Computed properties of Mo4N3 (R-3m)

This crystal was built from Ti4N3 (R-3m; itself a constructed crystal) by replacing Ti by Mo.

Method
We optimised the atoms and lattice with plane-wave r2SCAN in our DFT code, keeping the symmetry. For comparison we relaxed it with the hybrid HSE06 (our DFT code), PBEsol (our DFT code) and the machine-learned potential PET-MAD-S 1.6.

Computing times, on virtual CPUs of a shared Intel Xeon server
Method | k-points | One run
r2SCAN (our DFT code) | 14×14×14 | 2.2 min on 1 CPU
r2SCAN (VASP) | 14×14×14 | not given
PBEsol (our DFT code) | 14×14×14 | 2.2 min on 1 CPU
r2SCAN+SOC (our DFT code) | 14×14×14 | 2.6 min on 2 CPUs
HSE06 (our DFT code) | 11×11×11 | 53 s on 12 CPUs
PET-MAD-S 1.6 | n/a | under 1 s on 1 CPU
One run is the wall time to compute the 7-atom cell from scratch, at fixed geometry with those k-points, plus any analysis of its bands, orbitals and charges, which differs between methods.

The cell's proportions changed by 22% as it relaxed. A machine-learned potential finds that this structure, once disturbed, distorts and gains at least 143 meV per atom. HSE06 tends to make a metal's bands too wide and its moments too large, so a GGA is often nearer to measurement. The density of states is a broadened average over interpolated bands, and can be 20% or more from the value at the Fermi level itself.

Structure
data_Mo4N3
_symmetry_space_group_name_H-M 'R-3m'
_symmetry_Int_Tables_number 166
_cell_length_a 2.809
_cell_length_b 2.809
_cell_length_c 33.421
_cell_angle_alpha 90
_cell_angle_beta 90
_cell_angle_gamma 120
loop_
_atom_site_label
_atom_site_fract_x
_atom_site_fract_y
_atom_site_fract_z
N1 0 0 0
N2 0 0 0.4213
Mo1 0 0 0.1297
Mo2 0 0 0.2896

Properties
Formation energy (eV/atom): r2SCAN gives −0.171, HSE06 gives −0.040, PBEsol gives −0.257, PET-MAD-S 1.6 gives −0.188
Volume per atom (Å³): r2SCAN gives 10.87, HSE06 gives 10.63, PBEsol gives 10.67, PET-MAD-S 1.6 gives 10.86
Density of states at E_F (states/eV per atom): r2SCAN gives 0.58, HSE06 gives 0.45, PBEsol gives 0.62
Highest phonon at Γ (cm⁻¹): PBEsol gives 650, PET-MAD-S 1.6 gives 592

It has no band gap in r2SCAN, and the states at the Fermi level are mainly Mo d. It has none in HSE06 either.

Stability
At 0 K, PBEsol finds it unstable, with imaginary vibration at the zone centre (down to 40i cm⁻¹).